Relaxed surfaces of Te5La4Cs2 (P-3m1)

Miller indices refer to the conventional cell with roughly a = 4.6 Å, c = 24.6 Å. A slab's termination, or an adsorbate's site, needn't be the most stable one. Unless it was free, the lattice is the bulk crystal's, which may come from another functional.

A (0001) slab (2 Cs, 4 La and 5 Te atoms), relaxed in r2SCAN+rVV10:
11
Lattice="4.6433 0 0 -2.3216 4.0212 0 0 0 36.0593" pbc="T T F"
Cs 0 2.681 8.231
Te 2.322 1.34 10.715
La 0 0 12.553
Te 0 2.681 14.37
La 2.322 1.34 16.183
Te 0 0 18.03
La 0 2.681 19.876
Te 2.322 1.34 21.69
La 0 0 23.506
Te 0 2.681 25.345
Cs 2.322 1.34 27.828

A (01-13) slab (6 Cs, 12 La and 15 Te atoms), relaxed in r2SCAN+rVV10 with the first 14 atoms held:
33
Lattice="4.6433 0 0 -2.3216 27.5958 0 0 0 27.1321" pbc="T T F"
Te 0 8.914 11.709
Cs 2.322 11.779 11.807
Cs 2.322 17.574 11.971
Te 0 20.439 12.068
La 2.322 22.67 12.474
Te 0 24.893 12.884
La 2.322 27.122 13.291
Te 2.322 1.758 13.697
La 0 3.989 14.103
Te 2.322 6.218 14.51
La 0 8.441 14.919
Te 2.322 10.672 15.326
Cs 0 13.537 15.423
Cs 0 19.332 15.587
Cs 0 16.259 7.642
Cs 0 7.91 8.041
Te 2.322 18.999 8.299
La 0 21.063 9.041
Te 2.322 23.329 9.146
Te 0 0.16 9.928
La 0 25.482 9.9
La 2.322 2.288 10.698
Te 0 4.558 10.672
La 2.322 6.648 11.53
Te 2.322 22.184 15.758
La 0 24.415 15.881
La 2.322 1.231 16.694
Te 2.322 26.565 16.651
Te 0 3.362 17.449
La 2.322 5.617 17.495
Te 0 7.801 18.232
La 2.322 10.223 18.421
Te 0 12.165 18.934

A (01-13) slab (6 Cs, 12 La and 15 Te atoms), relaxed in r2SCAN+rVV10 with the first 15 atoms held:
33
Lattice="4.6433 0 0 -2.3216 27.5958 0 0 0 27.0658" pbc="T T F"
Te 2.322 7.156 11.545
Cs 0 10.022 11.643
Cs 0 15.816 11.807
Te 2.322 18.682 11.904
La 0 20.912 12.31
Te 2.322 23.135 12.72
La 0 25.364 13.127
Te 0 0 13.533
La 2.322 2.231 13.939
Te 0 4.461 14.345
La 2.322 6.683 14.755
Te 0 8.914 15.161
Cs 2.322 11.779 15.259
Cs 2.322 17.574 15.423
Te 0 20.439 15.521
Cs 2.322 14.523 7.524
Te 0 17.254 8.135
La 2.322 19.317 8.877
Te 0 21.578 8.976
La 2.322 23.725 9.734
Te 0 25.997 9.766
La 0 0.529 10.539
Te 2.322 2.789 10.572
La 0 4.931 11.356
La 2.322 22.665 15.709
Te 0 24.807 16.494
La 2.322 27.066 16.527
Te 2.322 1.599 17.299
La 0 3.871 17.332
Te 2.322 6.018 18.09
La 0 8.279 18.189
Te 2.322 10.342 18.93
Cs 0 13.073 19.542

A (01-12) slab (6 Cs, 12 La and 15 Te atoms), relaxed in r2SCAN+rVV10 with the first 17 atoms held:
33
Lattice="4.6433 0 0 0 26.0899 0 0 0 30.7157" pbc="T T F"
Te 2.322 18.727 12.509
Te 0 4.305 12.956
La 0 20.88 13.221
La 2.322 6.449 13.67
Te 2.322 23.025 13.935
Te 0 8.602 14.381
La 0 25.176 14.647
Cs 2.322 11.426 14.875
Te 2.322 1.24 15.358
Cs 2.322 17.143 15.841
La 0 3.393 16.069
Te 0 19.967 16.335
Te 2.322 5.544 16.781
La 2.322 22.12 17.046
La 0 7.689 17.495
Te 0 24.264 17.76
Te 2.322 9.842 18.206
Cs 2.322 15.979 6.525
Te 0 18.099 8.307
La 2.322 19.895 9.602
Te 0 22.064 10.033
La 2.322 24.048 11.06
Te 0 0.182 11.378
Cs 0 15.985 11.43
La 2.322 2.139 12.467
La 2.322 0.34 18.249
Te 0 2.297 19.338
Cs 0 12.584 19.285
La 2.322 4.521 19.656
Te 0 6.505 20.682
La 2.322 8.674 21.114
Te 0 10.47 22.409
Cs 2.322 12.59 24.191

A (01-12) slab (10 Cs, 20 La and 25 Te atoms), relaxed in r2SCAN+rVV10 with the first 17 atoms held:
55
Lattice="4.6433 0 0 0 26.0899 0 0 0 38.3664" pbc="T T F"
Te 0 19.967 16.335
Te 2.322 5.544 16.781
La 2.322 22.12 17.046
La 0 7.689 17.495
Te 0 24.264 17.76
Te 2.322 9.842 18.206
La 2.322 0.326 18.472
Cs 0 12.666 18.7
Te 0 2.479 19.183
Cs 0 18.382 19.666
La 2.322 4.633 19.894
Te 2.322 21.206 20.16
Te 0 6.784 20.606
La 0 23.359 20.871
La 2.322 8.929 21.32
Te 2.322 25.504 21.585
Te 0 11.082 22.032
Cs 2.322 16.244 6.361
Te 0 18.32 8.193
La 2.322 20.081 9.538
Te 0 22.234 10.03
La 2.322 24.16 11.159
Cs 0 16.134 11.272
Te 0 0.299 11.423
Te 2.322 18.848 12.399
La 2.322 2.246 12.541
Te 0 4.457 12.738
La 0 21.047 13.195
La 2.322 6.396 13.83
Te 2.322 23.092 14.059
Te 0 8.562 14.306
Cs 2.322 11.348 14.647
La 0 25.254 14.603
Te 2.322 1.255 15.465
Cs 2.322 17.155 15.652
La 0 3.459 15.962
La 0 1.499 22.404
Cs 2.322 13.893 22.714
Te 2.322 3.703 22.901
Cs 2.322 19.7 23.719
La 0 5.795 23.764
Te 0 22.486 24.06
Te 2.322 7.956 24.307
La 2.322 24.652 24.537
La 0 10.001 25.172
Te 0 0.501 25.628
La 2.322 2.712 25.826
Te 2.322 12.2 25.967
Te 0 4.66 26.944
Cs 0 14.914 27.095
La 2.322 6.888 27.207
Te 0 8.814 28.336
La 2.322 10.967 28.829
Te 0 12.728 30.173
Cs 2.322 14.804 32.005

A (11-22) slab (10 Cs, 20 La and 25 Te atoms), relaxed in r2SCAN+rVV10 with the first 23 atoms held:
55
Lattice="8.0424 0 0 0 25.25 0 0 0 29.127" pbc="T T F"
Te 4.021 23.969 12.281
La 6.702 0.517 12.618
Cs 2.681 13.87 12.754
Te 1.34 2.313 12.954
Te 5.362 16.361 13.22
La 4.021 4.102 13.289
Te 6.702 5.9 13.625
La 0 18.159 13.556
Te 2.681 19.948 13.891
Cs 1.34 8.391 14.091
La 5.362 21.744 14.227
Te 0 23.542 14.564
La 2.681 0.091 14.9
Cs 6.702 13.443 15.036
Te 5.362 1.886 15.236
Te 1.34 15.934 15.502
La 0 3.675 15.571
La 4.021 17.732 15.838
Te 2.681 5.473 15.907
Te 6.702 19.521 16.173
Cs 5.362 7.964 16.373
La 1.34 21.317 16.509
Te 4.021 23.115 16.846
Cs 2.484 17.347 7.084
Te 5.76 17.648 8.378
Te 2.831 20.893 9.189
La 0.152 19.216 9.467
Te 0.021 24.449 9.902
La 5.501 22.547 9.968
Cs 6.612 14.582 10.158
La 2.654 0.877 10.582
Te 5.302 2.711 10.589
Te 1.502 16.778 10.839
Cs 5.369 8.336 10.991
Te 2.441 6.164 11.214
La 4.161 18.64 11.2
La 7.953 4.377 11.264
Te 6.724 20.413 11.804
La 1.355 22.193 11.861
Te 1.318 1.422 17.323
La 6.688 24.891 17.266
La 3.881 3.194 17.927
Te 5.601 15.67 17.913
La 0.089 17.458 17.863
Cs 2.674 13.498 18.136
Te 6.541 5.056 18.288
Te 2.74 19.123 18.538
La 5.388 20.957 18.545
Cs 1.43 7.253 18.969
Te 8.021 22.636 19.225
La 2.541 24.537 19.159
La 7.89 2.618 19.66
Te 5.211 0.942 19.938
Te 2.282 4.186 20.749
Cs 5.559 4.487 22.043

A (11-22) slab (16 Cs, 32 La and 40 Te atoms), relaxed in r2SCAN+rVV10 with the first 22 atoms held:
88
Lattice="8.0424 0 0 0 25.25 0 0 0 35.9732" pbc="T T F"
La 4.021 17.732 15.838
Te 2.681 5.473 15.907
Te 6.702 19.521 16.173
Cs 5.362 7.964 16.373
La 1.34 21.317 16.509
Te 4.021 23.115 16.846
La 6.702 24.914 17.182
Cs 2.681 13.017 17.318
Te 1.34 1.46 17.518
Te 5.362 15.508 17.784
La 4.021 3.249 17.853
La 0 17.305 18.12
Te 6.702 5.046 18.189
Te 2.681 19.094 18.455
Cs 1.34 7.537 18.655
La 5.362 20.89 18.791
Te 0 22.688 19.128
La 2.681 24.487 19.464
Cs 6.702 12.59 19.6
Te 5.362 1.033 19.8
La 0 2.822 20.135
Te 1.34 15.081 20.066
Cs 2.468 17.503 7.04
Te 5.762 17.711 8.327
Te 2.821 20.953 9.197
La 0.113 19.319 9.452
Te 0.023 24.428 9.909
La 5.502 22.548 10.04
Cs 6.638 14.635 10.073
Te 5.263 2.664 10.572
La 2.599 0.874 10.705
Cs 5.383 8.158 10.748
Te 1.502 16.854 10.774
Te 2.39 6.047 10.988
La 4.186 18.678 11.161
La 7.927 4.246 11.315
Te 6.74 20.426 11.872
La 1.361 22.206 11.913
Te 4.035 23.959 12.385
La 6.711 0.511 12.586
Cs 2.687 13.919 12.611
Te 1.31 2.247 13.128
Te 5.392 16.382 13.148
La 3.895 4.118 13.183
La 0.062 18.141 13.531
Te 6.583 5.933 13.564
Cs 1.419 8.33 13.73
Te 2.729 19.938 13.854
La 5.361 21.763 14.291
Te 0.009 23.542 14.587
La 2.678 0.085 14.936
Cs 6.684 13.452 14.964
Te 5.332 1.918 15.212
Te 1.364 15.909 15.492
La 8.013 3.694 15.577
La 4.051 16.859 20.396
Te 2.657 4.645 20.481
Te 6.732 18.636 20.761
Cs 5.38 7.101 21.009
La 1.343 20.469 21.038
Te 4.012 22.261 21.386
La 6.702 24.041 21.682
Te 1.292 0.615 22.119
Cs 2.602 12.224 22.243
La 3.959 2.412 22.442
Te 5.481 14.621 22.409
Te 6.671 4.172 22.825
La 0.126 16.436 22.79
Te 2.711 18.307 22.846
Cs 1.335 6.634 23.362
La 5.353 20.042 23.387
Te 8.029 21.845 23.588
Te 5.324 0.128 24.102
La 2.66 23.598 24.061
La 4.136 16.308 24.658
La 7.878 1.875 24.813
Te 1.631 14.507 24.985
Te 2.519 3.7 25.199
Cs 6.68 12.396 25.226
La 1.422 19.68 25.269
Te 6.8 17.889 25.401
Cs 5.425 5.919 25.901
La 6.562 23.255 25.933
Te 3.998 21.375 26.064
La 3.908 1.235 26.522
Te 1.2 24.851 26.776
Te 6.301 2.843 27.646
Cs 1.553 3.051 28.933
